Relaxed surfaces of La11Rh4In9 (Cmmm)

Miller indices refer to the conventional cell with roughly a = 14.8 Å, b = 22.0 Å, c = 3.8 Å. A slab's termination, or an adsorbate's site, needn't be the most stable one. Unless it was free, the lattice is the bulk crystal's, which may come from another functional.

A (110) slab with In3La6Rh2 beyond the crystal's formula (12 In, 17 La and 6 Rh atoms), relaxed in PBEsol:
35
Lattice="3.8505 0 0 0 13.3411 0 0 0 32.6293" pbc="T T F"
La 0 5.725 8.122
In 1.925 12.269 8.542
La 0 1.761 8.79
La 0 9.365 8.935
Rh 1.925 7.251 9.488
In 1.925 4.112 10.303
Rh 1.925 1.021 10.691
La 0 12.198 11.216
In 1.925 9.3 11.661
La 0 6.472 11.779
La 0 2.595 12.562
Rh 1.925 4.753 13.368
In 1.925 13.327 13.606
La 0 10.411 14.228
In 1.925 7.674 14.28
In 1.925 2.55 15.402
La 0 5.227 15.427
La 0 0 16.315
La 0 8.114 17.202
In 1.925 10.791 17.228
In 1.925 5.667 18.349
La 0 2.93 18.401
In 1.925 0.014 19.023
Rh 1.925 8.588 19.261
La 0 10.746 20.067
La 0 6.869 20.851
In 1.925 4.041 20.968
La 0 1.144 21.414
Rh 1.925 12.32 21.938
In 1.925 9.229 22.326
Rh 1.925 6.09 23.141
La 0 3.976 23.694
La 0 11.58 23.839
In 1.925 1.072 24.087
La 0 7.616 24.507

A (110) slab with In4La12Rh4 beyond the crystal's formula (22 In, 34 La and 12 Rh atoms), relaxed in PBEsol:
68
Lattice="3.8505 0 0 0 26.6821 0 0 0 32.6293" pbc="T T F"
La 0 5.608 8.075
La 0 19.038 8.177
In 1.925 25.588 8.549
La 0 1.746 8.789
La 0 9.17 8.943
La 0 15.274 8.931
La 0 22.684 8.952
Rh 1.925 7.174 9.451
Rh 1.925 20.574 9.536
In 1.925 4.095 10.313
In 1.925 17.528 10.425
Rh 1.925 1.006 10.696
Rh 1.925 14.532 10.849
La 0 12.28 11.007
La 0 25.536 11.224
In 1.925 9.342 11.615
In 1.925 22.652 11.683
La 0 6.466 11.753
La 0 19.852 11.848
La 0 2.577 12.56
La 0 15.95 12.66
Rh 1.925 4.718 13.339
Rh 1.925 18.108 13.443
In 1.925 13.243 13.547
In 1.925 26.656 13.613
In 1.925 7.694 14.241
La 0 10.416 14.184
La 0 23.748 14.243
In 1.925 21.019 14.342
In 1.925 2.548 15.399
La 0 5.23 15.382
In 1.925 15.886 15.459
La 0 18.571 15.494
La 0 0 16.315
La 0 13.341 16.315
La 0 8.111 17.135
In 1.925 10.797 17.17
La 0 21.452 17.248
In 1.925 24.134 17.231
In 1.925 5.663 18.287
La 0 2.934 18.386
La 0 16.266 18.445
In 1.925 18.988 18.388
In 1.925 0.026 19.016
In 1.925 13.439 19.082
Rh 1.925 8.574 19.186
Rh 1.925 21.964 19.291
La 0 10.732 19.969
La 0 24.105 20.07
La 0 6.83 20.781
In 1.925 4.031 20.946
La 0 20.216 20.877
In 1.925 17.34 21.014
La 0 1.146 21.405
La 0 14.402 21.622
Rh 1.925 12.151 21.781
Rh 1.925 25.676 21.933
In 1.925 9.154 22.204
In 1.925 22.587 22.317
Rh 1.925 6.108 23.093
Rh 1.925 19.508 23.179
La 0 3.998 23.677
La 0 11.408 23.698
La 0 17.512 23.686
La 0 24.937 23.84
In 1.925 1.094 24.08
La 0 7.644 24.452
La 0 21.074 24.554

A (110) slab with InLa6Rh2 beyond the crystal's formula (10 In, 17 La and 6 Rh atoms), relaxed in PBEsol:
33
Lattice="3.8505 0 0 0 13.3411 0 0 0 32.6293" pbc="T T F"
La 0 5.585 8.127
La 0 1.904 8.929
La 0 9.153 8.969
Rh 1.925 7.164 9.497
In 1.925 4.165 10.423
Rh 1.925 1.17 10.854
La 0 12.266 11.021
In 1.925 9.349 11.643
La 0 6.504 11.819
La 0 2.593 12.657
Rh 1.925 4.738 13.427
In 1.925 13.234 13.554
La 0 10.415 14.204
In 1.925 7.697 14.297
In 1.925 2.543 15.457
La 0 5.233 15.451
La 0 0 16.315
La 0 8.108 17.179
In 1.925 10.799 17.172
In 1.925 5.644 18.332
La 0 2.926 18.426
In 1.925 0.107 19.075
Rh 1.925 8.603 19.202
La 0 10.748 19.973
La 0 6.837 20.811
In 1.925 3.992 20.987
La 0 1.075 21.609
Rh 1.925 12.171 21.776
In 1.925 9.176 22.206
Rh 1.925 6.177 23.132
La 0 4.188 23.661
La 0 11.437 23.7
La 0 7.756 24.502

A (110) slab with In8La14Rh4 beyond the crystal's formula (26 In, 36 La and 12 Rh atoms), relaxed in PBEsol:
74
Lattice="3.8505 0 0 0 26.6821 0 0 0 36.4266" pbc="T T F"
La 0 10.952 8.078
In 1.925 8.335 8.626
La 0 5.828 9.869
La 0 19.098 9.975
In 1.925 12.406 10.238
In 1.925 25.625 10.432
La 0 15.135 10.608
La 0 1.758 10.673
La 0 22.727 10.815
La 0 9.421 11.122
Rh 1.925 7.205 11.372
Rh 1.925 20.612 11.357
In 1.925 4.157 12.108
In 1.925 17.464 12.133
Rh 1.925 14.35 12.519
Rh 1.925 1.039 12.584
La 0 12.194 12.986
La 0 25.558 13.116
In 1.925 22.654 13.543
La 0 19.819 13.634
La 0 6.466 13.671
In 1.925 9.31 13.754
La 0 2.627 14.429
La 0 15.925 14.384
Rh 1.925 18.099 15.209
Rh 1.925 4.75 15.296
In 1.925 0.006 15.501
In 1.925 13.29 15.453
In 1.925 21.011 16.146
La 0 23.758 16.115
In 1.925 7.654 16.243
La 0 10.418 16.271
In 1.925 15.857 17.202
In 1.925 2.538 17.287
La 0 5.205 17.348
La 0 18.543 17.263
La 0 0 18.213
La 0 13.341 18.213
La 0 21.477 19.079
In 1.925 24.144 19.14
La 0 8.139 19.164
In 1.925 10.825 19.225
La 0 16.264 20.156
In 1.925 19.028 20.183
La 0 2.924 20.312
In 1.925 5.671 20.28
In 1.925 26.676 20.925
In 1.925 13.393 20.973
Rh 1.925 21.932 21.13
Rh 1.925 8.583 21.217
La 0 10.757 22.042
La 0 24.055 21.997
In 1.925 17.372 22.672
La 0 6.863 22.792
La 0 20.216 22.756
In 1.925 4.028 22.884
La 0 1.124 23.311
La 0 14.488 23.44
Rh 1.925 25.643 23.842
Rh 1.925 12.332 23.907
In 1.925 9.218 24.294
In 1.925 22.525 24.319
Rh 1.925 6.07 25.07
Rh 1.925 19.477 25.054
La 0 17.261 25.304
La 0 3.955 25.612
La 0 11.547 25.819
La 0 24.924 25.753
In 1.925 1.057 25.994
In 1.925 14.276 26.189
La 0 7.584 26.452
La 0 20.855 26.558
In 1.925 18.347 27.801
La 0 15.73 28.348

A (110) slab with In8La10Rh4 beyond the crystal's formula (26 In, 32 La and 12 Rh atoms), relaxed in PBEsol:
70
Lattice="7.701 0 0 0 13.3411 0 0 0 32.6293" pbc="T T F"
La 0 5.696 8.206
In 3.851 5.657 8.369
In 2.257 12.199 8.582
In 5.444 12.199 8.582
La 3.851 1.866 8.702
La 0 1.707 8.836
La 3.851 9.084 8.852
La 0 9.369 8.914
Rh 1.823 7.272 9.578
Rh 5.878 7.272 9.578
In 2.01 4.129 10.348
In 5.691 4.129 10.348
Rh 1.954 1.055 10.652
Rh 5.747 1.055 10.652
La 0 12.196 10.996
La 3.851 12.229 11.432
In 1.88 9.327 11.641
In 5.821 9.327 11.641
La 0 6.464 11.829
La 3.851 6.537 11.793
La 0 2.674 12.506
La 3.851 2.515 12.62
Rh 1.943 4.732 13.379
Rh 5.758 4.732 13.379
In 1.655 13.314 13.605
In 6.046 13.314 13.605
La 3.851 10.462 14.14
In 1.971 7.698 14.302
In 5.73 7.698 14.302
La 0 10.377 14.276
In 1.78 2.546 15.412
In 5.921 2.546 15.412
La 3.851 5.148 15.399
La 0 5.288 15.447
La 3.851 0.038 16.101
La 0 13.303 16.528
La 3.851 8.053 17.182
La 0 8.193 17.23
In 2.07 10.796 17.217
In 5.631 10.796 17.217
In 1.88 5.643 18.328
In 5.821 5.643 18.328
La 3.851 2.964 18.354
La 0 2.879 18.489
In 2.196 0.027 19.024
In 5.505 0.027 19.024
Rh 1.908 8.609 19.25
Rh 5.793 8.609 19.25
La 0 10.826 20.01
La 3.851 10.667 20.123
La 0 6.804 20.836
La 3.851 6.877 20.8
In 1.97 4.014 20.989
In 5.731 4.014 20.989
La 0 1.112 21.197
La 3.851 1.145 21.634
Rh 1.896 12.286 21.978
Rh 5.805 12.286 21.978
In 1.84 9.212 22.281
In 5.861 9.212 22.281
Rh 2.028 6.069 23.051
Rh 5.673 6.069 23.051
La 3.851 3.972 23.715
La 0 4.257 23.778
La 3.851 11.634 23.793
La 0 11.475 23.927
In 1.593 1.142 24.047
In 6.108 1.142 24.047
In 0 7.684 24.261
La 3.851 7.645 24.423

A (110) slab with InLa2 beyond the crystal's formula (10 In, 13 La and 4 Rh atoms), relaxed in PBEsol:
27
Lattice="3.8505 0 0 0 13.3411 0 0 0 31.1175" pbc="T T F"
La 0 1.857 8.179
In 1.925 4.02 9.659
Rh 1.925 0.994 10.017
La 0 12.114 10.302
La 0 6.454 10.987
In 1.925 9.363 11.007
La 0 2.519 11.876
Rh 1.925 4.872 12.485
In 1.925 13.191 12.782
In 1.925 7.631 13.503
La 0 10.384 13.637
In 1.925 2.525 14.611
La 0 5.186 14.662
La 0 0 15.559
La 0 8.155 16.456
In 1.925 10.816 16.506
La 0 2.957 17.481
In 1.925 5.711 17.614
In 1.925 0.151 18.335
Rh 1.925 8.469 18.633
La 0 10.822 19.241
In 1.925 3.978 20.11
La 0 6.887 20.13
La 0 1.228 20.816
Rh 1.925 12.347 21.1
In 1.925 9.321 21.459
La 0 11.484 22.939

A (110) slab with In4La14Rh4 beyond the crystal's formula (22 In, 36 La and 12 Rh atoms), relaxed in PBEsol:
70
Lattice="7.701 0 0 0 13.3411 0 0 0 32.6293" pbc="T T F"
La 0.011 5.708 8.129
La 3.84 5.708 8.129
La 1.925 12.329 8.161
In 5.776 12.366 8.43
La 3.905 1.922 8.793
La 7.646 1.922 8.793
La 3.899 9.282 8.931
La 7.653 9.282 8.931
Rh 1.925 7.21 9.533
Rh 5.776 7.229 9.497
Rh 1.925 0.826 10.44
In 1.925 4.169 10.354
In 5.776 4.203 10.377
Rh 5.776 1.144 10.734
La 3.871 12.207 11.163
La 7.681 12.207 11.163
In 1.925 9.354 11.626
In 5.776 9.314 11.675
La 0.013 6.509 11.814
La 3.838 6.509 11.814
La 3.852 2.596 12.569
La 7.7 2.596 12.569
Rh 1.925 4.703 13.357
Rh 5.776 4.773 13.387
In 1.925 13.305 13.58
In 5.776 13.312 13.594
La 3.854 10.421 14.232
La 7.697 10.421 14.232
In 1.925 7.699 14.309
In 5.776 7.689 14.301
In 1.925 2.54 15.409
In 5.776 2.545 15.39
La 3.853 5.224 15.425
La 7.699 5.224 15.425
La 3.854 0 16.315
La 7.698 0 16.315
La 3.853 8.117 17.204
La 7.699 8.117 17.204
In 1.925 10.801 17.22
In 5.776 10.796 17.239
In 1.925 5.642 18.32
In 5.776 5.652 18.329
La 3.854 2.92 18.398
La 7.697 2.92 18.398
In 1.925 0.036 19.049
In 5.776 0.029 19.035
Rh 5.776 8.568 19.243
Rh 1.925 8.638 19.272
La 3.852 10.745 20.06
La 7.7 10.745 20.06
La 0.013 6.832 20.815
La 3.838 6.832 20.815
In 1.925 3.987 21.003
In 5.776 4.027 20.954
La 3.871 1.134 21.467
La 7.681 1.134 21.467
Rh 5.776 12.197 21.895
Rh 1.925 12.515 22.189
In 5.776 9.138 22.252
In 1.925 9.172 22.275
Rh 1.925 6.131 23.096
Rh 5.776 6.112 23.133
La 3.899 4.059 23.698
La 7.653 4.059 23.698
La 3.905 11.419 23.837
La 7.646 11.419 23.837
In 5.776 0.975 24.2
La 1.925 1.012 24.468
La 0.011 7.633 24.5
La 3.84 7.633 24.5

A (110) slab with In8La11Rh2 beyond the crystal's formula (17 In, 22 La and 6 Rh atoms), relaxed in PBEsol:
45
Lattice="3.8505 0 0 0 13.3411 0 0 0 38.3572" pbc="T T F"
La 0 11.84 7.952
In 1.925 9.263 8.495
La 0 6.496 8.595
La 0 2.687 9.252
Rh 1.925 4.769 9.985
In 1.925 13.3 10.137
In 1.925 7.637 11.056
La 0 10.443 11.101
In 1.925 2.487 11.973
La 0 5.167 12.151
La 0 13.272 12.941
La 0 8.132 13.936
In 1.925 10.791 14.027
La 0 2.927 14.942
In 1.925 5.682 15.054
In 1.925 0.017 15.691
Rh 1.925 8.572 16.014
La 0 10.721 16.878
In 1.925 3.993 17.51
La 0 6.854 17.638
La 0 1.081 18.16
Rh 1.925 12.361 18.511
In 1.925 9.166 19.179
Rh 1.925 5.97 19.846
La 0 3.909 20.197
La 0 11.478 20.72
In 1.925 0.997 20.847
La 0 7.61 21.479
Rh 1.925 9.759 22.343
In 1.925 4.973 22.666
In 1.925 12.649 23.303
La 0 2.063 23.415
In 1.925 7.54 24.33
La 0 10.199 24.421
La 0 5.059 25.416
La 0 13.165 26.206
In 1.925 2.503 26.385
La 0 7.888 27.256
In 1.925 10.694 27.301
In 1.925 5.031 28.22
Rh 1.925 0.221 28.372
La 0 2.303 29.105
La 0 11.835 29.762
In 1.925 9.068 29.862
La 0 6.491 30.405

A (110) slab with In2 beyond the crystal's formula (20 In, 22 La and 8 Rh atoms), relaxed in PBEsol:
50
Lattice="7.701 0 0 0 13.3411 0 0 0 28.0127" pbc="T T F"
In 3.851 12.842 8.032
La 0 13.289 8.142
La 3.851 8.201 8.623
La 0 7.93 8.779
In 1.746 10.76 8.897
In 5.955 10.76 8.897
La 3.851 2.769 9.543
In 2.199 5.62 9.808
In 5.502 5.62 9.808
La 0 3.123 10.118
In 2.102 0.036 10.573
In 5.599 0.036 10.573
Rh 1.937 8.455 10.617
Rh 5.764 8.455 10.617
La 3.851 10.668 11.664
La 0 10.784 11.772
In 2.215 3.966 12.321
In 5.486 3.966 12.321
La 0 6.798 12.43
La 3.851 6.919 12.455
La 0 1.072 12.829
La 3.851 1.038 13.19
Rh 1.919 12.327 13.384
Rh 5.782 12.327 13.384
In 1.925 9.166 14.006
In 5.776 9.166 14.006
Rh 1.931 6.004 14.629
Rh 5.77 6.004 14.629
La 0 3.952 14.822
La 3.851 3.918 15.184
La 0 11.412 15.558
La 3.851 11.533 15.583
In 1.635 1.024 15.692
In 6.066 1.024 15.692
La 3.851 7.547 16.241
La 0 7.663 16.349
In 1.749 4.954 17.439
In 5.952 4.954 17.439
Rh 1.913 9.876 17.396
Rh 5.788 9.876 17.396
La 3.851 1.867 17.894
In 1.652 12.711 18.204
In 6.05 12.711 18.204
La 0 2.221 18.47
In 2.104 7.571 19.116
In 5.597 7.571 19.116
La 3.851 10.402 19.234
La 0 10.13 19.39
La 3.851 5.043 19.871
In 0 5.489 19.981

A (110) slab (18 In, 22 La and 8 Rh atoms), relaxed in PBEsol:
48
Lattice="3.8505 0 0 0 26.6821 0 0 0 28.0127" pbc="T T F"
La 0 26.382 7.91
La 0 8.128 8.743
La 0 21.383 8.765
In 1.925 10.851 8.92
In 1.925 24.052 8.867
La 0 3.014 9.82
In 1.925 5.68 9.807
La 0 16.269 9.933
In 1.925 18.946 9.881
In 1.925 0.023 10.482
In 1.925 13.365 10.484
Rh 1.925 8.462 10.714
Rh 1.925 21.796 10.701
La 0 10.745 11.699
La 0 24.057 11.706
In 1.925 3.999 12.315
In 1.925 17.338 12.4
La 0 6.868 12.451
La 0 20.18 12.487
La 0 1.072 12.937
La 0 14.393 13.001
Rh 1.925 25.691 13.331
Rh 1.925 12.337 13.44
In 1.925 9.166 14.006
In 1.925 22.507 14.006
Rh 1.925 5.994 14.573
Rh 1.925 19.322 14.681
La 0 3.938 15.012
La 0 17.259 15.076
La 0 24.833 15.526
In 1.925 0.994 15.613
La 0 11.463 15.561
In 1.925 14.332 15.698
La 0 7.586 16.314
La 0 20.956 16.307
Rh 1.925 9.869 17.298
Rh 1.925 23.217 17.311
In 1.925 4.967 17.528
In 1.925 18.308 17.531
La 0 2.062 18.08
In 1.925 26.068 18.132
In 1.925 12.651 18.205
La 0 15.317 18.193
In 1.925 7.481 19.092
In 1.925 20.961 19.146
La 0 23.63 19.247
La 0 10.203 19.27
La 0 18.632 20.103

A (110) slab with In9La10Rh4 beyond the crystal's formula (18 In, 21 La and 8 Rh atoms), relaxed in PBEsol:
47
Lattice="3.8505 0 0 0 13.3411 0 0 0 38.5166" pbc="T T F"
La 0 3.066 7.838
In 1.925 5.795 7.99
In 1.925 0.612 8.921
La 0 11.264 8.983
In 1.925 8.339 9.522
Rh 1.925 3.418 9.799
La 0 5.742 10.758
In 1.925 12.354 11.436
La 0 1.879 11.554
La 0 9.399 12.034
Rh 1.925 7.329 12.475
In 1.925 4.208 13.09
Rh 1.925 0.975 13.717
La 0 12.255 14.1
La 0 6.493 14.632
In 1.925 9.329 14.73
La 0 2.624 15.386
Rh 1.925 4.75 16.292
In 1.925 13.34 16.54
In 1.925 7.656 17.23
La 0 10.404 17.265
In 1.925 2.529 18.258
La 0 5.202 18.33
La 0 0 19.258
La 0 8.139 20.187
In 1.925 10.812 20.259
La 0 2.937 21.252
In 1.925 5.685 21.287
In 1.925 0.001 21.976
Rh 1.925 8.591 22.225
La 0 10.717 23.131
In 1.925 4.012 23.786
La 0 6.848 23.885
La 0 1.086 24.416
Rh 1.925 12.366 24.8
In 1.925 9.133 25.427
Rh 1.925 6.013 26.042
La 0 3.942 26.483
La 0 11.462 26.963
In 1.925 0.987 27.081
La 0 7.599 27.758
Rh 1.925 9.923 28.718
In 1.925 5.002 28.994
La 0 2.077 29.534
In 1.925 12.729 29.596
In 1.925 7.546 30.526
La 0 10.275 30.679
